Relaxed structures from a DFT study of Al(N(CH3)2)Cp adsorbed on Al/Co-terminated CoAl(110)

They can include metastable forms and reference structures, such as a clean host or a free molecule. Learned potentials proposed many of the starting structures, and made any amorphous part.

A slab (Al33C7Co32H11N), relaxed in rev-vdW-DF2 with the first 32 atoms held:
84
Lattice="9.8332 0 0 -3.2777 9.2708 0 0 0 25" pbc="T T F"
Al 0 0 6
Co 2.458 0 6
Al 4.917 0 6
Co 7.375 0 6
Co -0.819 2.318 6
Al 1.639 2.318 6
Co 4.097 2.318 6
Al 6.555 2.318 6
Al -1.639 4.635 6
Co 0.819 4.635 6
Al 3.278 4.635 6
Co 5.736 4.635 6
Co -2.458 6.953 6
Al 0 6.953 6
Co 2.458 6.953 6
Al 4.917 6.953 6
Co 0.819 1.159 8.007
Al 3.278 1.159 8.007
Co 5.736 1.159 8.007
Al 8.194 1.159 8.007
Al 0 3.477 8.007
Co 2.458 3.477 8.007
Al 4.917 3.477 8.007
Co 7.375 3.477 8.007
Co -0.819 5.794 8.007
Al 1.639 5.794 8.007
Co 4.097 5.794 8.007
Al 6.555 5.794 8.007
Al -1.639 8.112 8.007
Co 0.819 8.112 8.007
Al 3.278 8.112 8.007
Co 5.736 8.112 8.007
Co 2.452 0.004 9.981
Al 4.918 0 9.993
Al 9.827 0.005 9.999
Co -0.813 2.319 9.994
Al 1.639 2.319 10.042
Co 4.083 2.322 10.015
Al 6.565 2.309 10.02
Co 0.834 4.628 10.018
Co 5.728 4.646 10.018
Al 8.194 4.632 9.996
Co 2.474 6.941 10.018
Al -0.007 6.96 10.014
Al 4.918 6.952 10.042
Co 7.371 6.957 9.979
Co 4.098 9.265 9.99
Al 3.288 4.63 10.053
Co 0.783 1.133 11.937
Co 5.716 1.115 11.931
Co 7.405 3.501 11.931
Co -0.837 5.799 11.947
Co 0.82 8.132 11.937
Co 5.751 8.155 11.934
Al 1.646 5.795 12.049
Al 3.258 1.131 12.099
Al 8.168 1.173 12.139
Al 4.974 3.431 12.054
Al 0.006 3.498 12.115
Co 2.484 3.481 12.088
Co 4.108 5.768 12.093
Al 6.583 5.824 12.095
Al -1.645 8.116 12.084
Al 3.273 8.104 12.113
Al 0.174 6.732 13.904
C 3.393 3.636 13.956
C 2.013 4.069 14.019
C 4.258 4.858 13.961
C 3.39 6.015 14.026
C 1.966 5.561 14.299
H 3.735 2.724 14.455
H 1.275 3.435 14.52
H 5.231 4.837 14.461
H 3.742 6.923 14.524
H -2.403 7.408 15.024
H 1.718 5.719 15.369
N -0.345 7.412 15.504
H -1.821 8.937 15.736
C -1.709 7.832 15.767
H 1.617 7.669 16.257
C 0.58 7.969 16.471
H 0.556 9.079 16.468
H -2.041 7.496 16.77
H 0.336 7.641 17.501

A slab (Al33C7Co32H11N), relaxed in rev-vdW-DF2 with the first 32 atoms held:
84
Lattice="9.8332 0 0 -3.2777 9.2708 0 0 0 25" pbc="T T F"
Al 0 0 6
Co 2.458 0 6
Al 4.917 0 6
Co 7.375 0 6
Co -0.819 2.318 6
Al 1.639 2.318 6
Co 4.097 2.318 6
Al 6.555 2.318 6
Al -1.639 4.635 6
Co 0.819 4.635 6
Al 3.278 4.635 6
Co 5.736 4.635 6
Co -2.458 6.953 6
Al 0 6.953 6
Co 2.458 6.953 6
Al 4.917 6.953 6
Co 0.819 1.159 8.007
Al 3.278 1.159 8.007
Co 5.736 1.159 8.007
Al 8.194 1.159 8.007
Al 0 3.477 8.007
Co 2.458 3.477 8.007
Al 4.917 3.477 8.007
Co 7.375 3.477 8.007
Co -0.819 5.794 8.007
Al 1.639 5.794 8.007
Co 4.097 5.794 8.007
Al 6.555 5.794 8.007
Al -1.639 8.112 8.007
Co 0.819 8.112 8.007
Al 3.278 8.112 8.007
Co 5.736 8.112 8.007
Al 4.914 -0.001 10.026
Al 9.83 0 10.011
Co -0.816 2.336 10.021
Al 1.638 2.317 10.015
Co 4.101 2.319 10
Al 6.548 2.305 10.004
Al -1.631 4.642 10.02
Co 0.811 4.624 10.022
Al 3.277 4.64 10.008
Co 5.741 4.632 9.997
Al 0.002 6.953 10.014
Co 2.456 6.96 9.993
Al 4.917 6.954 10.012
Co 7.373 6.955 9.998
Co -0.818 9.266 9.991
Co 4.094 9.268 10.003
Co 0.82 1.155 11.919
Co 2.466 3.478 11.921
Co 7.359 3.465 11.936
Co -0.809 5.802 11.935
Co 4.102 5.803 11.926
Co 0.812 8.105 11.95
Co 5.734 8.104 11.944
Co 5.732 1.163 11.952
Al 3.27 1.154 12.114
Al 8.205 1.165 12.097
Al 1.654 5.794 12.11
Al 6.556 5.777 12.134
Al -1.645 8.111 12.136
Al 3.273 8.11 12.141
Al 4.927 3.5 12.152
Al 0.025 3.464 12.447
Al 7.623 3.476 14.173
N -0.28 3.495 14.516
H -0.26 5.616 14.695
H -0.068 1.391 14.768
H 3.674 3.304 14.843
H 1.394 2.331 15.138
H 1.295 4.829 15.063
C 0.292 2.33 15.218
C 0.198 4.73 15.166
C 4.682 3.342 15.252
H 5.234 1.183 15.384
H 5.056 5.535 15.368
C 5.497 2.228 15.541
C 5.402 4.516 15.533
C 6.747 2.695 16.015
C 6.691 4.153 16.007
H -0.043 4.728 16.245
H 0.024 2.342 16.291
H 7.52 2.09 16.489
H 7.404 4.819 16.493
